Relaxed point defects in ZnAl2Te4 (I-4)

Each is one defect in a periodic cell, named by the atoms that it adds and removes. Nearby atoms may have rearranged, and its site needn't be the most stable one. Unless it was free, the lattice is the bulk crystal's, which may come from another functional.

One Te vacancy (Al16Te31Zn8, charge +2), relaxed in r2SCAN:
55
Lattice="-12.0889 0 0 0 -12.0889 0 -6.0444 -6.0444 11.9039" pbc="T T T"
Al -3.05 -9.123 0.018
Al -9.018 -3.056 0.031
Al -3.059 -3.076 0.013
Zn -5.959 -0.087 0.067
Te -1.538 -7.52 1.486
Te -4.426 -10.669 1.619
Te -7.622 -7.468 1.603
Te -10.457 -4.6 1.609
Te -4.455 -4.614 1.615
Te -1.635 -1.495 1.604
Te -7.643 -1.447 1.584
Al -6.022 -9.091 2.993
Al -12.064 -3.036 2.992
Al -6.058 -3.026 2.982
Al -12.494 -8.712 3.441
Te -10.514 -13.484 4.349
Te -7.654 -10.643 4.35
Te -4.496 -13.532 4.391
Te -13.707 -10.713 4.429
Te -10.515 -7.456 4.444
Te -4.483 -7.461 4.371
Te -13.65 -4.608 4.388
Te -7.61 -4.616 4.391
Zn -9.061 -15.089 5.926
Zn -3.023 -15.107 5.948
Al -6.077 -12.089 5.924
Al -12.042 -12.11 5.99
Zn -9.039 -9.106 6.007
Zn -3.089 -9.042 5.985
Al -12.093 -5.973 6.011
Al -6.048 -6.043 5.958
Te -13.512 -13.661 7.527
Te -7.468 -13.659 7.519
Te -4.677 -10.501 7.512
Te -13.513 -7.614 7.519
Te -7.459 -7.618 7.537
Te -4.624 -4.461 7.516
Te -10.658 -4.409 7.54
Te -10.651 -10.529 7.554
Al -15.107 -12.038 8.844
Al -9.05 -12.108 8.934
Al -15.13 -6.037 8.866
Al -9.079 -6.035 8.878
Te -13.463 -16.673 10.325
Te -7.493 -16.553 10.325
Te -16.646 -13.67 10.291
Te -13.538 -10.504 10.315
Te -7.499 -10.506 10.348
Te -16.59 -7.695 10.302
Te -10.601 -7.643 10.32
Te -10.617 -13.687 10.359
Al -14.618 -14.731 11.478
Zn -6.416 -6.501 11.53
Zn -18.047 -12.017 11.893
Zn -12.046 -12.042 11.893

One Te vacancy (Al16Te31Zn8, charge -2), loosely relaxed in r2SCAN:
55
Lattice="-12.0889 0 0 0 -12.0889 0 -6.0444 -6.0444 11.9039" pbc="T T T"
Al -2.99 -9.074 0.017
Al -3.005 -2.944 0.032
Zn -6.147 -6.147 0.094
Al -10.026 -9.647 0.435
Te -1.454 -1.372 1.438
Te -7.747 -7.657 1.535
Te -4.462 -4.576 1.548
Te -4.444 -10.631 1.589
Te -1.51 -7.561 1.585
Te -10.512 -4.604 1.567
Te -7.646 -1.473 1.558
Al -11.532 -8.999 2.648
Al -6.076 -9.023 2.925
Al -12.123 -2.987 2.901
Al -6.031 -3.014 2.963
Te -13.345 -10.511 4.211
Te -10.537 -13.53 4.357
Te -4.47 -13.51 4.374
Te -7.614 -10.621 4.386
Te -4.478 -7.508 4.397
Te -13.653 -4.59 4.355
Te -7.569 -4.592 4.403
Te -10.431 -7.34 4.454
Zn -14.968 -9.111 5.838
Al -12.093 -12.062 5.904
Al -6.053 -12.083 5.938
Zn -15.101 -3.025 5.948
Zn -9.08 -15.107 5.951
Zn -9.061 -9.021 5.966
Al -6.021 -6.06 5.97
Al -12.09 -6.007 5.953
Te -7.476 -13.652 7.515
Te -13.511 -13.648 7.512
Te -4.507 -10.581 7.463
Te -10.641 -10.542 7.511
Te -13.483 -7.61 7.505
Te -4.563 -4.519 7.529
Te -10.714 -4.425 7.549
Te -7.478 -7.587 7.567
Al -9.082 -12.107 8.947
Al -9.129 -6.022 8.924
Al -15.154 -12.204 9.017
Al -15.055 -6.089 8.983
Te -7.575 -16.547 10.29
Te -7.554 -10.475 10.327
Te -16.678 -7.713 10.273
Te -16.767 -13.747 10.43
Te -10.633 -13.674 10.387
Te -13.573 -10.575 10.36
Te -10.675 -7.605 10.357
Te -13.862 -16.509 10.613
Zn -17.53 -17.639 11.695
Zn -12.141 -18.047 11.886
Zn -6.1 -12.079 11.877
Al -15.13 -9.09 11.89

One Te vacancy (Al16Te31Zn8, charge +1, atomic moments summing to 0.4 μB), relaxed in r2SCAN:
55
Lattice="-12.0889 0 0 0 -12.0889 0 -6.0444 -6.0444 11.9039" pbc="T T T"
Al -3.021 -9.088 0.023
Zn -12.042 -6.011 0.004
Zn -5.983 -5.998 0.003
Al -9.02 -3.06 0.023
Al -3.049 -3.081 0.011
Zn -5.953 -0.083 0.058
Te -1.554 -7.505 1.467
Te -4.421 -10.661 1.598
Te -7.613 -7.477 1.603
Te -10.46 -4.604 1.588
Te -4.451 -4.601 1.627
Te -1.622 -1.495 1.597
Te -7.642 -1.445 1.573
Al -6.013 -9.103 2.993
Al -12.049 -3.035 2.989
Al -6.06 -3.017 2.987
Al -12.875 -8.297 3.881
Te -10.509 -13.49 4.356
Te -4.492 -13.53 4.39
Te -13.673 -10.741 4.381
Te -7.636 -10.663 4.352
Te -10.439 -7.472 4.385
Te -4.472 -7.497 4.391
Te -13.623 -4.605 4.387
Te -7.604 -4.61 4.396
Zn -9.071 -15.099 5.943
Al -6.071 -12.099 5.938
Al -12.046 -6.066 5.937
Zn -15.101 -3.023 5.94
Al -12.07 -12.096 5.966
Zn -9.053 -9.089 5.972
Zn -3.029 -9.13 5.955
Al -6.043 -6.057 5.95
Te -13.517 -13.667 7.527
Te -7.465 -13.673 7.529
Te -10.654 -10.526 7.532
Te -4.68 -10.509 7.519
Te -13.502 -7.637 7.518
Te -7.464 -7.618 7.531
Te -4.619 -4.467 7.508
Te -10.666 -4.447 7.516
Al -15.119 -12.054 8.847
Al -15.111 -6.051 8.841
Al -9.061 -12.101 8.916
Al -9.075 -6.032 8.879
Te -13.456 -16.69 10.305
Te -7.487 -16.555 10.321
Te -16.637 -13.682 10.304
Te -10.618 -13.681 10.346
Te -13.539 -10.517 10.317
Te -7.505 -10.51 10.334
Te -16.579 -7.691 10.29
Te -10.598 -7.652 10.32
Al -14.583 -14.724 11.454
Zn -6.408 -6.498 11.52

One Al vacancy (Al15Te32Zn8, charge -3), relaxed in r2SCAN:
55
Lattice="-12.0889 0 0 0 -12.0889 0 -6.0444 -6.0444 11.9039" pbc="T T T"
Zn -12.098 -12.091 0.039
Al -9.108 -9.076 0.002
Zn -12.091 -6.048 0.007
Al -9.062 -3.057 0.001
Al -2.994 -3.019 0.001
Te -7.61 -7.528 1.543
Te -10.531 -10.604 1.599
Te -4.434 -10.63 1.568
Te -1.593 -7.484 1.565
Te -10.487 -4.616 1.561
Te -4.475 -4.573 1.553
Te -7.643 -1.462 1.563
Te -1.56 -1.504 1.597
Al -6.032 -9.082 2.987
Al -6.054 -3.014 2.989
Al -12.192 -9.091 3.068
Al -11.981 -3.013 3.061
Te -10.639 -13.478 4.45
Te -4.484 -13.541 4.391
Te -7.612 -10.636 4.383
Te -10.531 -7.473 4.393
Te -4.493 -7.483 4.396
Te -13.651 -4.613 4.394
Te -7.603 -4.602 4.398
Te -13.539 -10.701 4.471
Zn -9.133 -15 5.842
Zn -15.051 -9.169 5.843
Al -6.05 -12.09 5.945
Zn -15.019 -15.052 6.047
Zn -9.144 -9.115 6.044
Al -12.093 -6.048 5.957
Al -6.047 -6.044 5.951
Te -10.683 -10.586 7.45
Te -13.494 -13.576 7.466
Te -7.477 -13.649 7.511
Te -4.618 -10.533 7.506
Te -13.528 -7.627 7.515
Te -7.475 -7.598 7.52
Te -10.646 -4.471 7.505
Te -4.606 -4.491 7.507
Al -15.112 -12.21 8.835
Al -9.08 -11.966 8.825
Al -15.093 -6.044 8.9
Al -9.086 -6.045 8.905
Te -13.561 -16.536 10.342
Te -10.588 -13.629 10.3
Te -13.603 -10.541 10.302
Te -10.627 -7.637 10.341
Te -7.532 -16.56 10.354
Te -16.714 -13.688 10.351
Te -7.482 -10.5 10.354
Te -16.649 -7.608 10.356
Zn -12.089 -18.129 11.903
Al -9.076 -15.071 11.902
Zn -12.09 -12.084 11.853

One Al vacancy (Al15Te32Zn8, charge -2, atomic moments summing to 0.6 μB), relaxed in r2SCAN:
55
Lattice="-12.0889 0 0 0 -12.0889 0 -6.0444 -6.0444 11.9039" pbc="T T T"
Zn -12.096 -12.088 0.026
Al -9.103 -9.069 -0.001
Zn -0.01 -6.042 0.006
Al -2.999 -3.02 0.01
Zn -6.054 -0.001 0.002
Te -7.619 -7.515 1.542
Te -10.533 -10.603 1.59
Te -4.436 -10.634 1.571
Te -1.598 -7.495 1.566
Te -10.506 -4.592 1.572
Te -4.47 -4.578 1.56
Te -7.653 -1.466 1.579
Te -1.567 -1.479 1.599
Al -6.043 -9.077 2.974
Al -6.045 -3.017 2.991
Al -12.166 -9.076 3.06
Al -12.017 -2.997 3.072
Te -4.48 -13.531 4.39
Te -7.614 -10.645 4.377
Te -10.522 -7.454 4.388
Te -4.491 -7.487 4.384
Te -13.659 -4.61 4.393
Te -7.598 -4.619 4.388
Te -10.583 -13.482 4.477
Te -13.469 -10.688 4.55
Zn -9.095 -15.059 5.873
Al -6.047 -12.088 5.946
Zn -2.977 -9.145 5.851
Zn -15.056 -15.076 6.036
Zn -9.11 -9.09 6.007
Al -6.044 -6.056 5.954
Al -12.094 -6.043 5.957
Te -10.69 -10.586 7.4
Te -7.471 -13.656 7.511
Te -13.502 -13.605 7.451
Te -4.617 -10.522 7.502
Te -13.532 -7.616 7.515
Te -7.473 -7.61 7.527
Te -10.653 -4.473 7.516
Te -4.62 -4.496 7.517
Al -15.101 -12.183 8.824
Al -9.084 -12.004 8.825
Al -9.086 -6.051 8.909
Al -15.101 -6.045 8.912
Te -7.534 -16.561 10.348
Te -13.557 -16.538 10.343
Te -16.695 -13.668 10.344
Te -10.607 -13.638 10.297
Te -13.594 -10.529 10.302
Te -7.502 -10.499 10.339
Te -10.636 -7.656 10.332
Te -16.663 -7.617 10.349
Al -9.082 -15.078 11.895
Zn -12.092 -12.079 11.857
Al -15.114 -9.095 11.901

One interstitial Te atom (Al16Te33Zn8, charge -2), loosely relaxed in r2SCAN:
57
Lattice="-12.0889 0 0 0 -12.0889 0 -6.0444 -6.0444 11.9039" pbc="T T T"
Al -9.447 -2.995 0.282
Te -10.657 -5.056 1.402
Te -1.687 -1.464 1.363
Te -10.586 -10.713 1.481
Te -1.697 -7.638 1.505
Te -4.485 -4.641 1.504
Te -7.59 -1.501 1.54
Te -4.511 -10.724 1.572
Te -7.684 -7.571 1.552
Al -11.339 -2.482 2.037
Al -12.159 -9.162 2.928
Al -6.038 -3.061 2.936
Al -6.067 -9.105 2.952
Te -4.498 -13.61 4.435
Te -13.65 -10.779 4.38
Te -7.605 -10.627 4.43
Te -10.663 -7.547 4.391
Te -4.509 -7.541 4.384
Te -7.638 -4.628 4.357
Te -14.158 -5.03 4.482
Te -12.124 -2.963 4.483
Te -9.967 -13.024 4.563
Al -12.03 -12.215 5.95
Zn -15.1 -9.167 5.944
Al -6.114 -6.119 5.933
Zn -9.002 -15.065 5.973
Al -6.064 -12.141 5.975
Zn -9.221 -9.125 5.987
Al -12.291 -6.131 5.95
Zn -3.148 -3.173 6.066
Te -10.706 -4.534 7.411
Te -4.633 -10.568 7.513
Te -7.572 -7.666 7.488
Te -13.595 -13.68 7.553
Te -7.419 -13.68 7.634
Te -10.79 -10.514 7.622
Te -13.565 -7.76 7.603
Te -4.778 -4.594 7.614
Al -9.163 -12.134 8.892
Al -15.186 -6.16 8.924
Al -9.164 -6.074 8.862
Al -15.128 -12.099 8.986
Te -7.661 -16.514 10.239
Te -16.682 -13.863 10.196
Te -10.696 -7.684 10.238
Te -13.601 -16.653 10.316
Te -10.747 -13.701 10.318
Te -7.573 -10.617 10.287
Te -16.784 -7.701 10.258
Te -13.74 -10.44 10.459
Zn -6.157 -12.374 11.721
Zn -6.177 -6.061 11.722
Al -9.114 -9.113 11.803
Al -15.148 -15.187 11.878
Al -9.222 -15.188 11.875
Zn -12.214 -12.065 11.858
Zn -12.082 -6.14 11.868

One interstitial Te atom (Al16Te33Zn8, charge -1, atomic moments summing to 0.4 μB), relaxed in r2SCAN:
57
Lattice="-12.0889 0 0 0 -12.0889 0 -6.0444 -6.0444 11.9039" pbc="T T T"
Te -10.497 -4.79 1.394
Te -1.702 -1.416 1.397
Te -10.574 -10.687 1.503
Te -7.682 -7.552 1.548
Te -1.653 -7.593 1.522
Te -4.504 -4.634 1.516
Te -7.669 -1.553 1.503
Te -4.512 -10.704 1.568
Al -11.426 -2.417 2.187
Al -12.151 -9.143 2.955
Al -6.083 -9.107 2.955
Al -6.087 -3.087 2.95
Te -4.535 -13.612 4.405
Te -13.668 -10.763 4.379
Te -7.631 -10.646 4.396
Te -4.543 -7.554 4.415
Te -10.662 -7.502 4.38
Te -7.663 -4.657 4.376
Te -10.029 -13.103 4.492
Te -14.246 -5.1 4.506
Te -12.22 -3.09 4.546
Al -12.061 -12.234 5.924
Zn -9.033 -15.102 5.98
Al -6.09 -12.141 5.957
Zn -15.108 -9.158 5.961
Zn -9.208 -9.11 5.952
Al -12.305 -6.119 5.957
Al -6.135 -6.118 5.97
Zn -3.214 -3.184 6.052
Te -10.713 -4.551 7.449
Te -13.622 -13.725 7.518
Te -4.651 -10.576 7.507
Te -7.579 -7.689 7.509
Te -7.435 -13.69 7.611
Te -10.757 -10.551 7.564
Te -13.568 -7.758 7.617
Te -4.802 -4.587 7.65
Al -15.157 -12.149 8.925
Al -9.135 -12.13 8.898
Al -15.183 -6.146 8.922
Al -9.163 -6.09 8.89
Te -7.635 -16.532 10.249
Te -13.61 -16.623 10.309
Te -16.713 -13.786 10.282
Te -10.706 -13.726 10.301
Te -7.571 -10.568 10.305
Te -13.558 -10.55 10.268
Te -16.744 -7.706 10.31
Te -10.712 -7.676 10.285
Zn -6.122 -12.22 11.804
Al -15.168 -9.177 11.844
Al -9.122 -9.096 11.837
Zn -6.154 -6.042 11.771
Al -15.146 -15.17 11.883
Al -9.173 -15.176 11.88
Zn -12.149 -12.133 11.866
Zn -12.13 -6.103 11.878

One interstitial Zn atom (Al16Te32Zn9, charge +2), relaxed in r2SCAN:
57
Lattice="-12.0889 0 0 0 -12.0889 0 -6.0444 -6.0444 11.9039" pbc="T T T"
Te -1.473 -7.562 1.425
Te -4.554 -4.502 1.415
Te -10.484 -10.638 1.538
Te -4.424 -10.639 1.539
Te -7.652 -7.489 1.522
Te -10.453 -4.589 1.538
Te -7.628 -1.423 1.519
Te -1.584 -1.434 1.523
Al -6.075 -9.097 2.86
Zn -3.019 -6.014 2.918
Al -12.033 -2.972 2.862
Al -12.031 -9.107 3.005
Al -6.089 -2.951 2.994
Te -10.513 -13.516 4.339
Te -4.47 -13.48 4.332
Te -13.645 -10.674 4.338
Te -7.601 -10.63 4.339
Te -10.501 -7.456 4.338
Te -7.61 -4.603 4.335
Te -4.532 -7.558 4.444
Te -13.579 -4.499 4.451
Al -12.067 -12.093 5.919
Al -6.047 -12.064 5.915
Zn -9.047 -9.053 5.917
Zn -9.061 -3.007 5.913
Zn -3.098 -15.006 5.988
Zn -15.011 -9.139 5.981
Al -12.038 -6.108 5.969
Al -6.08 -5.966 5.967
Te -13.493 -13.652 7.501
Te -7.455 -13.658 7.474
Te -10.645 -10.508 7.472
Te -4.61 -10.506 7.486
Te -13.501 -7.621 7.522
Te -7.451 -7.606 7.491
Te -10.656 -4.466 7.478
Te -4.604 -4.457 7.511
Al -15.103 -12.08 8.874
Al -9.049 -12.082 8.851
Al -15.096 -6.035 8.91
Al -9.053 -6.031 8.875
Te -13.526 -16.531 10.298
Te -7.494 -16.525 10.284
Te -16.666 -13.676 10.274
Te -10.627 -13.667 10.258
Te -13.546 -10.477 10.269
Te -7.485 -10.488 10.263
Te -16.67 -7.62 10.3
Te -10.618 -7.622 10.275
Al -9.12 -15.143 11.808
Zn -12.179 -12.167 11.762
Zn -18.024 -11.998 11.781
Al -8.99 -9.008 11.797
Al -15.114 -15.121 11.854
Al -15.092 -9.045 11.857
Zn -12.065 -6.037 11.851
Zn -6.027 -6.019 11.851

One interstitial Al atom (Al17Te32Zn8, charge +3), loosely relaxed in r2SCAN:
57
Lattice="-12.0889 0 0 0 -12.0889 0 -6.0444 -6.0444 11.9039" pbc="T T T"
Te -1.465 -7.547 1.44
Te -4.539 -4.501 1.437
Te -10.486 -10.627 1.549
Te -7.603 -1.425 1.538
Te -1.587 -1.411 1.545
Te -4.412 -10.639 1.555
Te -7.653 -7.469 1.55
Te -10.436 -4.586 1.558
Al -6.079 -9.102 2.846
Al -12.012 -2.945 2.843
Al -3 -6.025 2.938
Al -12.004 -9.114 3.054
Al -6.089 -2.931 3.052
Te -10.508 -13.517 4.356
Te -4.452 -13.461 4.355
Te -13.644 -10.671 4.351
Te -7.584 -10.614 4.356
Te -10.481 -7.447 4.359
Te -7.614 -4.598 4.352
Te -4.513 -7.546 4.465
Te -13.576 -4.5 4.461
Zn -9.06 -15.089 5.938
Al -12.062 -12.091 5.933
Al -6.037 -12.048 5.937
Zn -9.03 -9.051 5.939
Zn -3.125 -14.971 6.037
Zn -14.964 -9.161 6.033
Al -12.011 -6.132 6.01
Al -6.087 -5.92 6.006
Te -13.481 -13.651 7.521
Te -7.448 -13.644 7.487
Te -10.644 -10.498 7.478
Te -4.601 -10.491 7.513
Te -7.434 -7.592 7.506
Te -10.654 -4.461 7.5
Te -4.599 -4.439 7.547
Te -13.491 -7.614 7.56
Al -15.087 -12.069 8.893
Al -9.047 -12.069 8.852
Al -15.09 -6.022 8.943
Al -9.042 -6.022 8.896
Te -13.523 -16.511 10.319
Te -7.484 -16.506 10.299
Te -16.662 -13.662 10.289
Te -10.621 -13.657 10.261
Te -13.526 -10.465 10.289
Te -7.483 -10.466 10.257
Te -16.662 -7.614 10.321
Te -10.613 -7.615 10.297
Zn -17.98 -11.922 11.744
Al -9.143 -15.151 11.804
Zn -12.197 -12.196 11.756
Al -8.958 -8.978 11.799
Zn -6.024 -18.099 11.857
Al -15.112 -15.102 11.875
Al -15.077 -9.034 11.876
Zn -12.067 -6.024 11.86

One interstitial Al atom (Al17Te32Zn8, charge +2, atomic moments summing to 0.4 μB), relaxed in r2SCAN:
57
Lattice="-12.0889 0 0 0 -12.0889 0 -6.0444 -6.0444 11.9039" pbc="T T T"
Te -1.452 -7.584 1.327
Te -10.479 -10.624 1.535
Te -4.439 -10.633 1.548
Te -7.66 -7.479 1.539
Te -10.448 -4.56 1.549
Te -4.472 -4.556 1.515
Te -7.592 -1.442 1.543
Te -1.569 -1.396 1.543
Al -6.163 -9.162 2.873
Al -11.936 -2.852 2.875
Al -12.031 -9.089 2.993
Al -6.062 -2.965 3.039
Al -2.873 -6.116 3.117
Te -13.639 -10.649 4.343
Te -10.511 -7.44 4.339
Te -4.471 -13.455 4.359
Te -10.414 -13.415 4.362
Te -7.671 -10.705 4.356
Te -7.626 -4.583 4.367
Te -4.676 -7.648 4.478
Te -13.453 -4.306 4.5
Al -12.054 -12.071 5.923
Al -6.056 -12.05 5.948
Zn -9.049 -9.05 5.911
Zn -9.061 -15.061 5.956
Zn -3.108 -14.954 6.027
Zn -15.02 -9.133 5.991
Al -12.026 -6.064 5.974
Al -6.117 -5.969 5.991
Te -13.47 -13.638 7.513
Te -7.446 -13.642 7.522
Te -10.647 -10.484 7.488
Te -4.597 -10.494 7.512
Te -13.508 -7.59 7.498
Te -7.452 -7.626 7.501
Te -10.639 -4.464 7.51
Te -4.598 -4.462 7.502
Al -15.063 -12.057 8.89
Al -9.054 -12.059 8.869
Al -9.058 -6.066 8.893
Al -15.093 -6.025 8.921
Te -13.528 -16.522 10.311
Te -7.502 -16.545 10.274
Te -10.637 -13.654 10.26
Te -16.642 -13.646 10.271
Te -13.509 -10.466 10.306
Te -7.482 -10.453 10.264
Te -16.655 -7.617 10.314
Te -10.62 -7.641 10.325
Zn -17.995 -11.941 11.748
Al -9.145 -15.172 11.774
Zn -12.147 -12.167 11.812
Zn -6.022 -18.1 11.851
Al -15.113 -15.097 11.859
Al -15.068 -9.037 11.871
Al -8.971 -9.01 11.85
Zn -12.07 -6.032 11.863

Te in place of one Zn atom (Al16Te33Zn7, charge +1, atomic moments summing to 0.6 μB), relaxed in r2SCAN:
56
Lattice="-12.0889 0 0 0 -12.0889 0 -6.0444 -6.0444 11.9039" pbc="T T T"
Zn -6.011 -6.069 0.009
Te -11.697 -0.37 0.362
Te -1.617 -7.484 1.532
Te -10.551 -4.55 1.542
Te -7.669 -1.447 1.531
Te -4.465 -10.63 1.557
Te -7.609 -7.454 1.583
Te -4.486 -4.609 1.594
Te -10.234 -10.358 1.816
Te -1.895 -1.584 1.76
Al -6.037 -9.059 2.977
Al -12.137 -8.964 3.022
Al -12.158 -3.069 3.023
Al -6.08 -3.01 2.96
Te -10.58 -13.513 4.346
Te -4.499 -13.519 4.38
Te -7.574 -10.651 4.414
Te -13.66 -10.635 4.361
Te -4.49 -7.463 4.388
Te -10.522 -7.441 4.405
Te -13.687 -4.671 4.415
Te -7.635 -4.589 4.373
Zn -9.096 -15.09 5.921
Al -12.106 -12.077 5.943
Zn -9.064 -9.061 5.947
Zn -3.018 -9.048 5.935
Al -6.069 -6.031 5.937
Zn -3.028 -3.023 5.934
Al -6.042 -12.094 5.986
Al -12.073 -6.02 5.982
Te -13.516 -13.67 7.5
Te -7.502 -13.666 7.527
Te -10.671 -10.509 7.497
Te -4.583 -10.532 7.519
Te -13.479 -7.63 7.514
Te -7.491 -7.59 7.519
Te -4.633 -4.461 7.504
Te -10.672 -4.423 7.53
Al -15.07 -6.01 8.822
Al -15.084 -12.104 8.916
Al -9.093 -12.08 8.902
Al -9.084 -6.01 8.905
Te -16.549 -7.862 10.056
Te -13.586 -16.548 10.335
Te -7.516 -16.482 10.278
Te -16.693 -13.653 10.316
Te -10.643 -13.673 10.311
Te -13.488 -10.552 10.319
Te -7.538 -10.484 10.321
Te -10.655 -7.601 10.311
Zn -12.1 -18.123 11.896
Al -9.094 -15.111 11.878
Al -15.061 -14.993 11.861
Zn -6.069 -12.074 11.882
Al -15.051 -9.141 11.87
Al -9.176 -9.123 11.861

Zn in place of one Te atom (Al16Te31Zn9, charge +2), loosely relaxed in r2SCAN:
56
Lattice="-12.0889 0 0 0 -12.0889 0 -6.0444 -6.0444 11.9039" pbc="T T T"
Al -3.034 -9.075 0.026
Zn -12.066 -6.047 0.01
Al -9.058 -3.04 0.024
Zn -5.984 -0.045 0.057
Te -4.45 -10.639 1.605
Te -1.466 -7.623 1.562
Te -7.641 -7.452 1.587
Te -10.5 -4.596 1.589
Te -4.455 -4.556 1.584
Te -1.664 -1.463 1.629
Te -7.666 -1.428 1.574
Zn -10.896 -11.447 2.361
Al -12.094 -9.217 3.039
Al -6.046 -9.073 2.977
Al -12.142 -3.075 2.961
Al -6.063 -2.996 2.99
Te -10.61 -13.474 4.339
Te -4.502 -7.442 4.342
Te -4.516 -13.511 4.412
Te -7.671 -10.629 4.351
Te -10.541 -7.556 4.362
Te -13.687 -4.633 4.381
Te -7.625 -4.612 4.361
Te -13.738 -10.683 4.452
Zn -3.033 -15.108 5.95
Al -6.091 -12.057 5.938
Zn -3.074 -8.994 5.947
Al -12.098 -6.067 5.922
Al -6.059 -6.042 5.945
Zn -8.989 -3.022 5.947
Al -12.141 -12.064 6.017
Zn -9.069 -9.056 5.982
Te -7.483 -13.63 7.529
Te -10.669 -10.508 7.538
Te -4.657 -10.457 7.499
Te -13.529 -7.614 7.519
Te -7.465 -7.607 7.535
Te -10.653 -4.462 7.461
Te -4.647 -4.453 7.51
Te -13.534 -13.672 7.554
Al -9.083 -12.078 8.938
Al -15.124 -12.025 8.853
Al -15.144 -6.026 8.862
Al -9.058 -6.02 8.9
Te -13.48 -16.645 10.308
Te -16.665 -13.669 10.274
Te -13.564 -10.473 10.314
Te -10.626 -7.612 10.306
Te -7.488 -16.518 10.355
Te -10.626 -13.667 10.366
Te -7.496 -10.514 10.356
Te -16.646 -7.563 10.416
Al -14.673 -14.744 11.496
Zn -12.061 -12.015 11.884
Al -9.094 -9.071 11.868
Zn -6.224 -6.17 11.852

Zn in place of one Te atom (Al16Te31Zn9, charge -2), relaxed in r2SCAN:
56
Lattice="-12.0889 0 0 0 -12.0889 0 -6.0444 -6.0444 11.9039" pbc="T T T"
Al -2.943 -9.08 0.009
Zn -12.079 -6.135 0.006
Al -3.04 -3.048 0.008
Zn -11.832 -12.118 0.194
Al -9.027 -9.258 0.165
Zn -10.634 -10.529 1.413
Te -7.572 -7.456 1.54
Te -1.642 -1.497 1.536
Te -7.676 -1.416 1.512
Te -4.461 -10.618 1.555
Te -1.521 -7.581 1.614
Te -10.51 -4.57 1.553
Te -4.481 -4.584 1.581
Al -6.027 -9.011 2.945
Al -12.137 -3.013 2.933
Al -6.085 -2.986 2.928
Al -11.916 -9.267 2.993
Te -10.593 -13.467 4.335
Te -7.634 -10.588 4.345
Te -4.517 -13.509 4.365
Te -4.479 -7.467 4.427
Te -10.569 -7.417 4.427
Te -13.653 -4.602 4.399
Te -7.621 -4.572 4.375
Te -13.726 -10.616 4.463
Zn -9.111 -15.064 5.909
Zn -3.036 -15.099 5.941
Al -12.153 -12.065 5.949
Al -6.084 -12.065 5.92
Zn -9.092 -8.992 5.93
Zn -15.14 -9.066 6.023
Al -12.084 -6.01 5.991
Al -6.056 -6.014 5.956
Te -7.472 -13.667 7.494
Te -13.545 -13.647 7.534
Te -10.636 -10.54 7.497
Te -4.67 -10.539 7.544
Te -13.515 -7.593 7.537
Te -7.49 -7.576 7.527
Te -4.602 -4.478 7.528
Te -10.653 -4.424 7.532
Al -9.052 -12.101 8.912
Al -9.062 -5.988 8.946
Al -15.16 -12.108 8.955
Al -15.091 -6.051 8.965
Te -13.478 -16.524 10.249
Te -16.675 -7.714 10.229
Te -13.547 -10.514 10.319
Te -10.617 -7.638 10.317
Te -7.47 -16.618 10.389
Te -16.6 -13.724 10.394
Te -10.582 -13.673 10.353
Te -7.514 -10.539 10.363
Al -15.134 -9.066 11.849
Zn -12.092 -6.016 11.839
Zn -12.065 -12.088 11.889

Zn in place of one Te atom (Al16Te31Zn9, charge -4), loosely relaxed in r2SCAN:
56
Lattice="-12.0889 0 0 0 -12.0889 0 -6.0444 -6.0444 11.9039" pbc="T T T"
Zn -6.09 -6.072 0.049
Al -3.038 -3.019 0.037
Zn -11.51 -11.44 0.441
Al -9.583 -9.534 0.453
Te -4.489 -10.599 1.525
Te -7.675 -7.543 1.495
Te -10.552 -4.592 1.524
Te -1.576 -1.46 1.489
Te -1.565 -7.58 1.558
Te -4.434 -4.635 1.596
Te -7.66 -1.443 1.564
Zn -9.78 -11.288 2.256
Al -11.598 -9.542 2.296
Al -6.089 -9.001 2.893
Al -12.169 -3.023 2.901
Al -6.06 -3.04 2.942
Te -13.649 -10.594 4.316
Te -10.638 -7.469 4.332
Te -10.61 -13.545 4.395
Te -4.526 -13.512 4.372
Te -7.62 -10.6 4.394
Te -4.523 -7.502 4.415
Te -13.66 -4.598 4.409
Te -7.641 -4.601 4.378
Al -12.228 -12.032 5.889
Zn -15.081 -9.141 5.918
Zn -9.166 -8.934 5.876
Al -12.053 -6.064 5.943
Zn -3.043 -15.097 5.952
Al -6.06 -12.052 5.964
Al -6.079 -6.044 5.954
Zn -9.118 -3.032 5.969
Te -10.673 -10.54 7.45
Te -7.491 -13.655 7.513
Te -13.574 -13.61 7.536
Te -4.642 -10.491 7.54
Te -13.546 -7.602 7.497
Te -7.548 -7.57 7.531
Te -4.615 -4.506 7.514
Te -10.716 -4.448 7.564
Al -9.11 -12.085 8.894
Al -15.185 -12.074 8.997
Al -15.089 -6.07 8.977
Al -9.111 -5.984 8.983
Te -13.667 -16.476 10.346
Te -10.674 -13.644 10.31
Te -7.567 -10.503 10.315
Te -7.538 -16.569 10.371
Te -16.631 -13.688 10.382
Te -13.564 -10.472 10.37
Te -10.673 -7.631 10.363
Te -16.728 -7.55 10.379
Zn -12.176 -18.033 11.822
Zn -6.117 -12.188 11.841
Al -9.056 -15.063 11.863
Al -15.194 -9.026 11.868
